Relaxed structures from a DFT study of interstitial H in amorphous In-Ga-Sn oxide (In:Ga:Sn = 4:1:1)

They can include metastable forms and reference structures, such as a clean host or a free molecule. Learned potentials proposed many of the starting structures, and made any amorphous part.

A periodic cell (Ga10HIn40O95Sn10, charge +1), relaxed in r2SCAN:
156
Lattice="12.6708 0 0 0 12.6708 0 0 0 12.6708" pbc="T T T"
O 7.976 5.942 0.021
O 10.57 10.444 0.02
In 1.747 10.471 0.137
O 2.962 1.561 0.218
In 9.854 6.994 0.204
In 0.512 7.545 0.241
O 7.758 1.381 0.254
In 0.056 4.197 0.255
Ga 3.507 3.329 0.354
O 5.314 6.218 0.381
In 9.516 2.572 0.503
O 7.509 10.742 0.654
Sn 6.505 4.514 0.765
O 4.971 12.445 0.753
Ga 1.279 1.286 1.037
In 5.337 10.36 0.996
O 5.077 3.117 1.307
O 2.065 3.981 1.262
O 1.25 12.147 1.266
O 10.286 0.905 1.492
O 11.172 3.53 1.508
O 2.933 7.094 1.451
In 8.495 12.473 1.526
O 8.163 3.73 1.6
O 0.214 5.927 1.574
O 6.514 8.218 1.559
O 0.498 9.245 1.585
O 3.342 9.981 1.585
O 9.974 7.998 1.994
In 11.162 10.052 2.05
In 5.316 1.076 2.295
Sn 2.083 5.567 2.542
In 5.101 6.916 2.472
In 7.827 9.548 2.598
O 9.346 10.955 2.746
O 0.794 1.628 2.801
O 7.228 0.628 2.94
O 6.411 5.159 2.884
In 2.247 8.752 2.887
O 6.056 10.665 2.929
In 11.545 4.785 3.077
Ga 8.128 4.56 3.235
In 11.235 1.153 3.299
O 3.938 5.269 3.324
O 3.743 0.057 3.447
In 1.523 12.206 3.389
O 12.044 11.835 3.513
O 9.595 5.504 3.693
O 0.887 4.607 3.853
O 4.347 8.307 3.877
O 1.848 7.028 3.982
O 11.1 9.275 4.036
O 5.603 2.207 4.121
Ga 4.981 3.944 4.082
O 11.825 6.618 4.086
Sn 10.056 7.559 4.057
O 8.101 8.203 4.133
In 4.495 10.659 4.183
O 2.231 10.367 4.331
Ga 7.642 1.573 4.431
O 11.571 2.97 4.438
O 9.523 0.939 4.594
O 8.223 3.342 4.573
In 1.163 2.75 4.712
O 3.287 3.101 4.995
O 1.643 0.699 5.234
In 10.96 10.961 5.181
In 3.922 1.062 5.327
Sn 0.569 6.223 5.403
In 10.002 3.742 5.686
O 5.511 4.568 5.807
In 4.675 7.707 5.828
O 5.961 9.456 5.881
O 4.535 11.786 5.953
O 9.738 7.532 6.069
O 7.528 1.138 6.245
In 7.841 8.495 6.184
O 11.536 0.134 6.264
In 1.544 9.905 6.33
O 1.554 4.71 6.379
O 11.611 5.113 6.43
O 9.262 11.249 6.513
Sn 9.533 0.62 6.607
O 1.036 7.738 6.58
O 12.201 10.079 6.582
In 3.596 4.41 6.704
Ga 0.573 0.41 6.788
O 8.688 4.855 6.933
Ga 6.903 5.099 6.926
O 6.509 6.934 6.856
O 3.418 9.147 6.854
O 4.402 1.65 7.317
O 10.222 2.397 7.283
O 3.837 6.474 7.32
O 1.041 2.135 7.351
Sn 4.968 10.421 7.387
In 10.162 6.219 7.624
O 1.541 11.76 7.62
In 6.288 0.85 7.859
In 0.2 4.038 7.897
O 8.571 9.032 8.043
O 6.62 11.467 8.126
In 2.206 7.524 8.306
In 11.883 9.347 8.448
Sn 8.689 10.997 8.53
O 8.976 0.349 8.62
In 2.792 1.853 8.679
O 3.54 3.947 8.749
O 11.481 7.4 8.708
O 6.347 4.896 8.759
O 5.499 8.931 8.776
O 1.095 5.811 8.938
In 5.354 6.846 8.91
O 1.334 9.362 8.874
O 3.952 11.173 8.976
O 11.238 4.335 9.144
In 10.188 2.432 9.348
O 6.903 2.066 9.408
O 10.529 10.569 9.396
O 9.244 6.297 9.624
Sn 1.993 11.194 9.6
O 1.22 3.202 9.846
In 8.294 8.151 9.879
O 1.801 0.538 9.966
In 5.305 3.398 9.965
O 3.495 6.721 10.087
O 11.546 1.046 10.153
Sn 2.344 4.911 10.241
O 4.17 1.703 10.311
In 11.845 6.106 10.286
O 7.811 10.223 10.297
In 5.585 10.355 10.307
Ga 0.512 1.675 10.638
In 7.944 5.017 10.558
O 6.67 6.966 10.572
O 5.889 12.292 10.919
In 7.613 0.848 10.964
O 0.5 11.062 11.03
O 9.264 3.193 11.057
In 11.196 11.74 11.061
O 3.199 11.242 11.412
O 9.171 12.206 11.41
O 3.761 4.255 11.473
O 6.555 3.872 11.555
H 10.303 4.372 11.569
O 0.958 5.584 11.591
Sn 4.135 0.308 11.701
O 11.491 7.626 11.753
O 1.974 8.557 11.854
O 10.862 5.09 11.968
O 8.511 8.43 12.006
O 5.304 8.978 11.958
Ga 8.773 10.39 12.015
In 3.72 7.503 12.104
O 0.286 2.136 12.406
Ga 6.781 7.536 12.466

A periodic cell (Ga10HIn40O95Sn10, charge +1), relaxed in HSE06:
156
Lattice="12.6708 0 0 0 12.6708 0 0 0 12.6708" pbc="T T T"
O 7.985 5.952 0.016
O 10.566 10.439 0.002
In 1.735 10.48 0.14
O 7.804 1.373 0.204
O 2.963 1.556 0.224
In 9.861 6.993 0.181
In 0.492 7.558 0.243
In 0.071 4.214 0.256
Ga 3.509 3.323 0.357
O 5.329 6.226 0.386
In 9.514 2.599 0.498
O 7.488 10.76 0.642
Sn 6.496 4.521 0.765
O 4.971 12.467 0.763
Ga 1.279 1.279 1.032
In 5.321 10.379 0.987
O 5.085 3.115 1.294
O 2.079 4 1.261
O 1.246 12.145 1.283
O 10.26 0.958 1.531
O 11.169 3.587 1.479
O 2.977 7.094 1.469
In 8.494 12.493 1.507
O 8.147 3.735 1.583
O 0.246 5.943 1.569
O 6.51 8.231 1.566
O 0.49 9.25 1.583
O 3.335 9.988 1.581
O 10.059 7.958 1.973
In 11.12 9.99 2.021
In 5.311 1.075 2.319
Sn 2.095 5.577 2.538
In 5.106 6.915 2.477
In 7.776 9.595 2.617
O 9.331 10.948 2.674
O 0.798 1.63 2.793
O 7.237 0.653 2.929
O 6.417 5.167 2.872
In 2.251 8.753 2.87
O 6.011 10.681 2.928
In 11.543 4.794 3.077
Ga 8.131 4.561 3.221
In 11.221 1.146 3.324
O 3.939 5.261 3.33
In 1.508 12.215 3.4
O 3.731 0.067 3.467
O 9.591 5.529 3.635
O 12.049 11.873 3.578
O 0.891 4.615 3.845
O 4.353 8.293 3.893
O 1.829 7.036 3.955
Sn 10.054 7.561 4.04
O 11.053 9.297 4.025
O 5.589 2.206 4.125
Ga 4.961 3.935 4.11
O 11.813 6.607 4.112
O 8.123 8.244 4.116
In 4.462 10.663 4.184
O 2.221 10.365 4.321
Ga 7.669 1.567 4.436
O 11.569 2.974 4.427
O 8.261 3.334 4.547
O 9.536 0.934 4.634
In 1.177 2.748 4.655
O 3.281 3.097 5.027
O 1.629 0.723 5.24
In 10.989 10.956 5.212
In 3.912 1.055 5.346
Sn 0.578 6.226 5.392
In 10.011 3.711 5.708
O 5.504 4.548 5.832
In 4.681 7.723 5.844
O 5.967 9.45 5.9
O 9.715 7.506 6.045
O 4.513 11.764 5.951
O 7.532 1.126 6.245
In 7.835 8.473 6.171
O 11.531 0.112 6.344
In 1.552 9.901 6.325
O 1.565 4.741 6.376
O 11.612 5.094 6.435
O 9.273 11.236 6.509
Sn 9.53 0.598 6.638
O 1.066 7.725 6.567
O 12.214 10.024 6.574
In 3.591 4.433 6.718
Ga 0.579 0.427 6.807
O 6.503 6.924 6.838
O 3.417 9.155 6.846
O 8.688 4.852 6.914
Ga 6.901 5.098 6.94
O 4.4 1.594 7.335
O 10.175 2.383 7.318
O 3.846 6.49 7.334
O 1.05 2.139 7.386
Sn 4.96 10.417 7.39
In 10.163 6.217 7.603
O 1.523 11.739 7.614
In 6.301 0.837 7.854
In 0.233 4.055 7.891
O 8.544 9.015 8.033
O 6.601 11.457 8.123
In 2.21 7.524 8.302
In 11.899 9.328 8.447
Sn 8.681 10.965 8.513
O 8.939 0.297 8.616
In 2.805 1.862 8.694
O 3.557 3.942 8.749
O 11.482 7.384 8.695
O 6.341 4.899 8.768
O 5.481 8.92 8.772
O 1.127 5.812 8.94
In 5.351 6.841 8.927
O 1.336 9.35 8.89
O 3.937 11.133 8.988
O 11.285 4.339 9.144
O 6.88 2.026 9.426
In 10.232 2.481 9.372
O 10.531 10.545 9.364
O 9.217 6.296 9.587
Sn 1.985 11.197 9.594
O 1.783 0.54 9.933
O 1.242 3.208 9.854
In 8.291 8.145 9.874
In 5.316 3.384 9.979
O 3.502 6.718 10.109
O 11.538 1.062 10.18
Sn 2.358 4.91 10.248
O 4.169 1.699 10.333
In 11.871 6.111 10.277
O 7.809 10.205 10.282
In 5.59 10.335 10.296
Ga 0.518 1.683 10.636
In 7.946 5.039 10.574
O 6.67 6.984 10.576
In 7.607 0.787 10.944
O 5.873 12.258 10.938
O 0.493 11.069 11.015
In 11.185 11.716 11.026
O 9.29 3.245 11.056
O 3.161 11.277 11.419
O 9.173 12.174 11.384
O 3.76 4.239 11.472
O 6.554 3.903 11.552
H 10.315 4.402 11.56
O 0.962 5.578 11.58
Sn 4.135 0.305 11.712
O 11.501 7.626 11.737
O 10.875 5.12 11.949
O 1.974 8.556 11.896
O 8.513 8.428 12.001
O 5.29 8.992 11.964
Ga 8.763 10.382 12.019
In 3.723 7.516 12.115
O 0.31 2.154 12.403
Ga 6.787 7.54 12.478

A periodic cell (Ga10HIn40O95Sn10, charge -1), relaxed in r2SCAN:
156
Lattice="12.6708 0 0 0 12.6708 0 0 0 12.6708" pbc="T T T"
O 2.86 1.605 0.129
O 7.929 5.98 0.066
In 1.697 10.493 0.11
O 10.558 10.51 0.062
In 12.474 4.205 0.153
In 0.53 7.523 0.196
Ga 3.436 3.357 0.291
O 5.231 6.249 0.335
In 9.856 6.986 0.255
O 7.479 1.224 0.615
In 9.481 2.457 0.699
Sn 6.468 4.574 0.685
O 7.525 10.72 0.722
O 4.81 12.468 0.785
Ga 1.209 1.344 1.016
In 5.298 10.408 0.976
O 5.05 3.152 1.179
O 1.949 3.975 1.157
O 1.218 12.187 1.236
O 2.751 7.1 1.33
O 0.07 5.9 1.533
O 6.489 8.169 1.515
O 0.479 9.242 1.546
O 3.298 9.966 1.537
O 11.152 3.43 1.586
O 8.082 3.714 1.587
O 10.224 0.799 1.652
In 8.457 12.363 1.785
O 9.898 8.075 2.007
In 5.566 1.177 2.108
In 11.18 10.065 2.062
Sn 1.982 5.551 2.438
In 5.053 6.916 2.424
In 7.824 9.425 2.55
O 0.78 1.641 2.809
O 6.365 5.184 2.838
In 2.222 8.762 2.867
O 6.034 10.541 2.904
O 9.346 10.836 2.914
In 11.508 4.749 3.095
O 3.864 5.243 3.135
O 7.143 0.404 3.225
Ga 8.08 4.587 3.204
O 3.769 0.075 3.426
In 11.279 1.139 3.397
In 1.568 12.248 3.358
O 9.552 5.566 3.548
O 12.069 11.809 3.521
O 0.871 4.594 3.818
O 4.297 8.27 3.838
O 1.776 7.011 3.896
O 5.637 2.301 3.983
Ga 4.934 4.005 3.998
O 11.222 9.215 4.028
Sn 10.051 7.572 4.052
O 8.073 8.152 4.148
O 11.767 6.544 4.152
In 4.499 10.746 4.164
O 2.223 10.386 4.308
Ga 7.622 1.605 4.495
O 11.574 2.983 4.498
O 8.261 3.361 4.533
O 9.509 0.949 4.614
In 1.185 2.795 4.781
O 3.324 3.147 4.98
O 1.658 0.737 5.224
In 10.944 10.9 5.17
In 3.977 1.117 5.261
Sn 0.584 6.202 5.389
In 9.992 3.741 5.744
O 5.471 4.721 5.668
In 4.667 7.756 5.804
O 5.943 9.522 5.847
O 4.565 11.857 5.944
O 9.771 7.671 6.066
O 11.549 0.113 6.202
In 7.83 8.581 6.174
O 7.536 1.214 6.31
O 1.541 4.66 6.341
In 1.502 9.911 6.304
O 11.58 5.124 6.509
O 1.068 7.735 6.526
O 9.25 11.218 6.506
Sn 9.552 0.601 6.611
O 12.162 10.056 6.622
In 3.636 4.449 6.723
Ga 0.575 0.431 6.768
O 8.66 5.009 6.788
Ga 6.86 5.188 6.849
O 6.493 7.028 6.822
O 3.401 9.22 6.781
O 4.419 1.694 7.286
O 1.041 2.144 7.35
O 10.269 2.373 7.272
O 3.793 6.531 7.277
Sn 4.931 10.466 7.366
In 10.128 6.329 7.598
O 1.507 11.762 7.601
In 6.279 0.858 7.909
In 0.175 4.029 7.938
O 8.527 9.023 8.073
O 6.608 11.467 8.14
In 2.163 7.513 8.304
O 6.09 4.919 8.525
In 11.887 9.363 8.52
O 9.013 0.321 8.588
Sn 8.668 10.991 8.556
In 2.827 1.893 8.692
O 3.513 3.963 8.743
O 11.573 7.383 8.678
O 5.39 8.976 8.751
O 1.347 9.379 8.848
O 1.113 5.778 8.887
In 5.333 6.875 8.897
O 3.943 11.271 8.952
H 8.683 3.768 9.226
O 11.312 4.21 9.309
In 10.071 2.385 9.373
O 10.493 10.551 9.443
O 6.86 1.986 9.497
Sn 1.979 11.221 9.58
O 9.326 6.339 9.655
O 1.261 3.176 9.863
In 5.404 3.488 9.944
In 8.283 8.116 9.919
O 1.825 0.558 9.965
O 11.561 0.999 10.034
O 3.447 6.753 10.064
Sn 2.312 4.919 10.237
O 4.198 1.789 10.337
In 11.65 6.085 10.327
O 7.791 10.217 10.315
In 5.59 10.393 10.281
Ga 0.477 1.674 10.606
O 6.589 7.088 10.557
In 8.626 4.684 10.866
O 0.452 11.077 10.983
O 5.871 12.298 11.005
In 11.147 11.797 11.066
In 7.571 0.95 11.206
O 9.208 2.527 11.333
O 3.154 11.261 11.389
O 9.109 12.221 11.44
O 6.72 3.92 11.5
O 3.774 4.327 11.452
O 0.834 5.559 11.546
Sn 4.079 0.34 11.674
O 11.475 7.659 11.763
O 1.933 8.601 11.777
O 10.53 5.096 11.999
In 3.697 7.578 12.049
O 8.521 8.445 12.035
O 5.261 9.06 11.958
Ga 8.756 10.414 12.038
O 0.153 2.12 12.374
Ga 6.759 7.534 12.415

A periodic cell (Ga10HIn40O95Sn10, charge -1), relaxed in HSE06:
156
Lattice="12.6708 0 0 0 12.6708 0 0 0 12.6708" pbc="T T T"
O 10.544 10.487 0.04
O 2.853 1.618 0.131
O 7.926 6.023 0.081
In 1.682 10.511 0.136
In 12.554 4.225 0.156
In 9.848 6.968 0.222
In 0.496 7.546 0.184
Ga 3.448 3.363 0.262
O 5.246 6.284 0.331
O 7.512 1.256 0.525
In 9.521 2.538 0.649
Sn 6.493 4.636 0.654
O 7.47 10.743 0.696
O 4.826 12.567 0.823
Ga 1.215 1.324 1.022
In 5.244 10.495 0.983
O 5.094 3.203 1.09
O 1.991 4.02 1.142
O 1.168 12.181 1.264
O 2.849 7.12 1.384
O 11.158 3.542 1.529
O 0.134 5.933 1.516
O 10.237 0.9 1.641
O 8.074 3.715 1.558
O 6.485 8.19 1.55
O 0.461 9.236 1.551
O 3.267 10.017 1.579
In 8.542 12.377 1.635
In 5.804 1.323 1.943
O 10.054 7.967 1.992
In 11.121 9.943 2.029
Sn 2.016 5.572 2.439
In 5.048 6.916 2.433
In 7.704 9.533 2.607
O 0.765 1.654 2.8
O 6.38 5.193 2.813
O 9.327 10.823 2.767
In 2.212 8.754 2.866
O 5.942 10.598 2.922
O 7.272 0.453 3.112
In 11.507 4.787 3.084
Ga 8.08 4.57 3.19
O 3.878 5.227 3.166
In 11.264 1.146 3.404
In 1.494 12.232 3.405
O 3.59 12.656 3.517
O 9.541 5.559 3.562
O 12.05 11.861 3.623
O 0.869 4.606 3.783
O 5.614 2.257 3.887
O 1.766 7.007 3.891
O 4.293 8.258 3.86
Ga 4.92 3.952 4.011
Sn 10.038 7.568 4.043
O 11.136 9.252 4.041
O 8.103 8.225 4.126
O 11.76 6.549 4.175
In 4.386 10.751 4.162
O 2.145 10.328 4.339
Ga 7.697 1.55 4.476
O 11.553 3.005 4.46
O 8.286 3.319 4.495
O 9.558 0.918 4.665
In 1.189 2.798 4.689
O 3.322 3.113 4.984
In 10.991 10.899 5.244
O 1.574 0.793 5.267
In 3.926 1.076 5.261
Sn 0.587 6.191 5.381
In 9.989 3.721 5.74
O 5.476 4.621 5.699
In 4.661 7.769 5.818
O 5.95 9.498 5.884
O 9.725 7.613 6.049
O 4.551 11.821 5.957
In 7.815 8.54 6.171
O 7.544 1.166 6.287
O 1.536 4.634 6.302
In 1.5 9.886 6.339
O 11.537 0.055 6.365
O 11.581 5.102 6.512
O 1.098 7.697 6.525
O 9.251 11.207 6.516
Sn 9.556 0.578 6.655
In 3.619 4.446 6.714
O 12.166 9.968 6.653
Ga 0.569 0.451 6.838
O 8.652 4.975 6.782
O 6.479 6.994 6.782
O 3.399 9.209 6.814
Ga 6.851 5.164 6.86
O 4.392 1.631 7.287
O 10.24 2.362 7.278
O 3.806 6.519 7.276
Sn 4.935 10.453 7.38
O 1.033 2.124 7.486
In 10.124 6.304 7.582
O 1.492 11.735 7.623
In 6.268 0.848 7.87
In 0.203 4.035 7.928
O 8.502 9.007 8.069
O 6.596 11.47 8.144
In 2.182 7.509 8.3
Sn 8.66 10.963 8.536
O 8.999 0.284 8.615
O 6.107 4.943 8.556
In 11.897 9.33 8.563
In 2.842 1.898 8.726
O 3.53 3.955 8.728
O 11.563 7.352 8.677
O 5.409 8.971 8.759
O 1.16 5.758 8.855
In 5.33 6.877 8.913
O 1.348 9.355 8.886
O 3.934 11.215 8.985
H 8.713 3.748 9.186
O 11.351 4.201 9.301
In 10.133 2.398 9.375
O 10.488 10.532 9.433
O 6.827 1.967 9.469
O 9.286 6.344 9.612
Sn 1.978 11.217 9.596
O 1.295 3.187 9.921
In 5.417 3.492 9.947
In 8.261 8.115 9.916
O 1.836 0.553 9.976
O 11.573 0.997 10.077
O 3.446 6.771 10.075
Sn 2.327 4.926 10.228
In 11.641 6.067 10.321
O 7.799 10.226 10.306
In 5.596 10.388 10.29
O 4.206 1.806 10.373
Ga 0.5 1.677 10.623
O 6.559 7.155 10.581
In 8.635 4.676 10.801
O 0.448 11.07 10.982
O 5.862 12.289 11.029
In 7.597 0.927 11.129
In 11.137 11.772 11.051
O 9.214 2.519 11.297
O 3.783 4.346 11.433
O 3.132 11.301 11.43
O 6.744 3.993 11.464
O 0.83 5.574 11.514
O 9.115 12.223 11.506
Sn 4.083 0.354 11.694
O 11.466 7.644 11.738
O 1.941 8.604 11.843
O 10.498 5.1 11.946
O 8.52 8.451 12.03
O 5.232 9.114 11.993
Ga 8.734 10.397 12.041
In 3.71 7.597 12.062
O 0.177 2.138 12.39
Ga 6.761 7.577 12.448

A periodic cell (Ga10HIn40O95Sn10, charge +1), relaxed in r2SCAN:
156
Lattice="12.6708 0 0 0 12.6708 0 0 0 12.6708" pbc="T T T"
O 2.898 1.609 0.145
O 8.04 5.971 0.077
O 10.525 10.528 0.078
In 12.598 4.249 0.175
In 9.934 7.055 0.247
In 1.798 10.503 0.161
Ga 3.468 3.367 0.31
O 7.732 1.254 0.43
O 5.288 6.227 0.38
In 0.666 7.567 0.368
In 9.534 2.449 0.574
Sn 6.497 4.528 0.704
O 7.562 10.741 0.701
O 4.913 12.486 0.731
Ga 1.24 1.343 1.035
In 5.346 10.419 0.994
O 5.076 3.113 1.196
O 1.994 3.981 1.205
O 1.288 12.197 1.264
O 2.771 7.105 1.385
O 11.101 3.588 1.452
O 8.136 3.693 1.543
O 6.565 8.165 1.534
O 10.311 0.83 1.588
O 0.123 5.911 1.605
O 0.555 9.299 1.633
O 3.366 10.002 1.622
In 8.512 12.407 1.73
O 9.921 8.091 2.016
In 11.211 10.062 2.061
In 5.339 1.126 2.238
Sn 2.029 5.55 2.515
In 5.146 6.905 2.463
In 7.88 9.462 2.556
O 0.779 1.643 2.82
O 6.405 5.14 2.838
In 2.294 8.763 2.933
O 6.089 10.579 2.92
O 9.388 10.886 2.912
O 7.135 0.517 3.054
In 11.526 4.741 3.094
Ga 8.134 4.552 3.168
O 3.912 5.25 3.17
O 3.773 0.097 3.443
In 11.273 1.104 3.387
In 1.567 12.222 3.378
O 9.572 5.564 3.534
O 12.087 11.787 3.493
O 0.887 4.596 3.869
O 4.346 8.257 3.855
Ga 4.953 3.995 4.028
O 1.817 7.016 3.983
O 11.234 9.184 4.022
O 5.605 2.276 4.067
Sn 10.061 7.553 4.065
O 8.094 8.171 4.148
O 11.757 6.489 4.245
In 4.552 10.709 4.188
O 2.281 10.397 4.346
Ga 7.582 1.608 4.43
O 9.467 0.89 4.523
O 11.551 2.973 4.467
O 8.269 3.337 4.51
In 1.173 2.757 4.735
O 3.29 3.136 5.008
In 10.92 10.894 5.105
O 1.643 0.72 5.253
In 3.946 1.102 5.319
Sn 0.599 6.211 5.445
In 9.982 3.706 5.746
O 5.45 4.733 5.681
In 4.674 7.721 5.822
O 5.925 9.508 5.851
O 4.523 11.828 5.963
O 11.518 0.137 6.143
O 9.768 7.635 6.081
O 7.488 1.124 6.227
In 7.831 8.577 6.166
In 1.545 9.947 6.323
O 1.522 4.688 6.43
Sn 9.485 0.533 6.503
O 12.207 10.136 6.541
O 9.245 11.152 6.485
O 11.537 5.049 6.639
O 0.961 7.751 6.629
In 3.621 4.433 6.733
Ga 0.53 0.412 6.786
O 8.625 4.923 6.801
O 6.496 7.016 6.841
O 3.392 9.167 6.84
Ga 6.844 5.171 6.852
O 4.436 1.697 7.311
O 10.137 2.298 7.255
O 3.776 6.507 7.293
O 1.008 2.103 7.438
Sn 4.94 10.446 7.385
In 10.049 6.277 7.611
O 1.493 11.784 7.655
In 6.3 0.85 7.897
In 0.177 4.005 7.986
O 8.521 8.984 8.071
O 6.618 11.458 8.121
In 2.201 7.553 8.312
In 11.864 9.351 8.363
O 8.983 0.266 8.519
O 6.046 4.892 8.52
Sn 8.666 10.936 8.567
In 2.839 1.859 8.689
O 3.428 3.946 8.751
O 11.312 7.458 8.793
O 5.4 8.956 8.772
In 5.335 6.856 8.908
O 1.298 9.375 8.877
O 0.978 5.846 8.999
O 3.929 11.24 8.954
In 10.056 1.973 9.31
O 11.087 3.945 9.257
O 6.983 2.046 9.426
O 10.526 10.53 9.386
O 9.048 6.177 9.506
Sn 1.985 11.205 9.616
O 1.12 3.257 9.927
In 8.218 8.061 9.887
In 5.437 3.488 9.954
O 1.91 0.573 10.052
O 11.655 0.868 10.068
O 3.437 6.743 10.055
H 11.207 4.067 10.216
Sn 2.331 4.927 10.248
O 4.256 1.804 10.31
O 7.757 10.177 10.304
In 5.546 10.37 10.315
In 11.976 6.428 10.415
O 6.538 7.063 10.614
Ga 0.521 1.647 10.656
O 5.869 12.318 10.913
In 8.663 4.777 10.96
In 7.572 0.892 11.108
O 9.281 2.714 11.116
O 0.537 11.082 11.069
In 11.212 11.67 11.073
O 9.153 12.188 11.255
O 3.234 11.242 11.402
O 6.768 3.95 11.49
O 3.8 4.32 11.455
O 0.984 5.645 11.642
Sn 4.096 0.356 11.655
O 10.755 5.215 11.729
O 2.015 8.607 11.832
O 11.614 7.816 11.928
O 8.569 8.426 11.982
O 5.292 9.051 12.001
Ga 8.749 10.417 11.99
In 3.755 7.54 12.069
O 0.19 2.141 12.404
Ga 6.811 7.524 12.446

A periodic cell (Ga10HIn40O95Sn10, charge +1), relaxed in HSE06:
156
Lattice="12.6708 0 0 0 12.6708 0 0 0 12.6708" pbc="T T T"
O 8.052 5.977 0.066
O 10.524 10.517 0.061
O 2.904 1.607 0.15
In 12.618 4.258 0.18
In 9.94 7.057 0.224
In 1.776 10.508 0.159
Ga 3.476 3.362 0.309
O 7.766 1.269 0.374
O 5.303 6.226 0.392
In 0.656 7.577 0.383
In 9.537 2.479 0.549
Sn 6.499 4.529 0.699
O 7.525 10.753 0.675
O 4.917 12.516 0.741
Ga 1.246 1.332 1.024
In 5.316 10.449 0.982
O 5.087 3.115 1.186
O 2.017 3.995 1.208
O 1.28 12.193 1.276
O 11.097 3.639 1.426
O 2.797 7.105 1.389
O 8.136 3.707 1.525
O 6.57 8.163 1.542
O 10.289 0.88 1.595
O 0.153 5.914 1.604
O 0.541 9.301 1.642
O 3.348 10.013 1.612
In 8.506 12.429 1.671
O 10.006 8.037 2.008
In 11.169 10.015 2.052
In 5.323 1.13 2.266
Sn 2.046 5.556 2.507
In 5.16 6.893 2.471
In 7.819 9.511 2.572
O 0.779 1.639 2.805
O 6.412 5.132 2.843
O 9.357 10.888 2.807
In 2.307 8.767 2.918
O 6.034 10.597 2.914
O 7.154 0.559 3.013
In 11.527 4.754 3.09
Ga 8.142 4.542 3.162
O 3.916 5.245 3.187
In 11.254 1.102 3.382
In 1.547 12.222 3.385
O 3.756 0.104 3.466
O 9.573 5.563 3.529
O 12.08 11.814 3.54
O 0.893 4.607 3.861
O 1.805 7.027 3.949
O 4.353 8.233 3.863
O 11.16 9.217 4.034
O 5.585 2.267 4.077
Ga 4.946 3.987 4.055
Sn 10.051 7.55 4.058
O 8.114 8.219 4.134
In 4.522 10.723 4.2
O 11.748 6.487 4.266
O 2.275 10.396 4.343
Ga 7.618 1.585 4.428
O 11.548 2.973 4.444
O 8.303 3.312 4.486
O 9.488 0.862 4.551
In 1.176 2.751 4.669
O 3.271 3.133 5.032
In 10.974 10.9 5.162
O 1.628 0.738 5.252
In 3.93 1.102 5.338
Sn 0.618 6.227 5.418
O 5.438 4.693 5.719
In 9.985 3.693 5.757
In 4.677 7.743 5.836
O 5.936 9.508 5.864
O 4.522 11.822 5.967
O 9.723 7.575 6.066
O 11.527 0.109 6.228
O 7.502 1.104 6.223
In 7.823 8.543 6.163
In 1.563 9.945 6.335
O 1.515 4.73 6.429
Sn 9.495 0.521 6.525
O 9.268 11.156 6.499
O 11.518 5.019 6.649
O 1.014 7.739 6.607
O 12.229 10.067 6.558
In 3.594 4.46 6.735
Ga 0.55 0.432 6.806
O 8.611 4.896 6.809
O 6.483 7.001 6.82
O 3.409 9.187 6.829
Ga 6.833 5.162 6.877
O 4.428 1.65 7.327
O 10.114 2.287 7.261
O 3.784 6.526 7.305
Sn 4.951 10.448 7.39
O 1.022 2.112 7.466
In 10.047 6.253 7.609
O 1.491 11.768 7.652
In 6.305 0.848 7.878
In 0.19 4.017 7.979
O 8.505 8.984 8.06
O 6.619 11.466 8.118
In 2.196 7.54 8.316
In 11.883 9.336 8.395
O 8.992 0.253 8.533
O 6.045 4.906 8.553
Sn 8.671 10.926 8.555
In 2.848 1.877 8.704
O 3.432 3.952 8.744
O 11.332 7.434 8.779
O 5.415 8.951 8.762
In 5.323 6.858 8.927
O 1.312 9.364 8.887
O 0.996 5.844 9.007
O 3.928 11.195 8.972
In 10.071 1.972 9.314
O 11.111 3.925 9.251
O 6.955 2.011 9.435
O 10.528 10.517 9.372
O 9.025 6.187 9.49
Sn 1.986 11.213 9.614
O 1.136 3.264 9.924
In 8.206 8.066 9.878
O 1.892 0.579 10.018
In 5.445 3.479 9.967
O 11.643 0.873 10.106
O 3.434 6.744 10.075
H 11.201 4.075 10.204
O 4.255 1.803 10.329
Sn 2.338 4.925 10.252
O 7.764 10.175 10.289
In 5.559 10.35 10.31
In 11.992 6.428 10.415
Ga 0.52 1.658 10.647
O 6.523 7.112 10.623
O 5.854 12.287 10.934
In 8.668 4.793 10.952
O 0.53 11.078 11.045
In 7.567 0.844 11.082
O 9.297 2.75 11.095
In 11.204 11.652 11.058
O 9.152 12.169 11.256
O 3.796 4.306 11.449
O 3.192 11.283 11.413
O 6.77 3.988 11.48
O 0.984 5.633 11.634
Sn 4.101 0.357 11.665
O 10.755 5.237 11.702
O 11.629 7.805 11.92
O 2.008 8.607 11.867
O 8.571 8.425 11.972
O 5.26 9.078 12.01
Ga 8.741 10.406 11.993
In 3.753 7.558 12.082
O 0.218 2.159 12.399
Ga 6.825 7.517 12.46
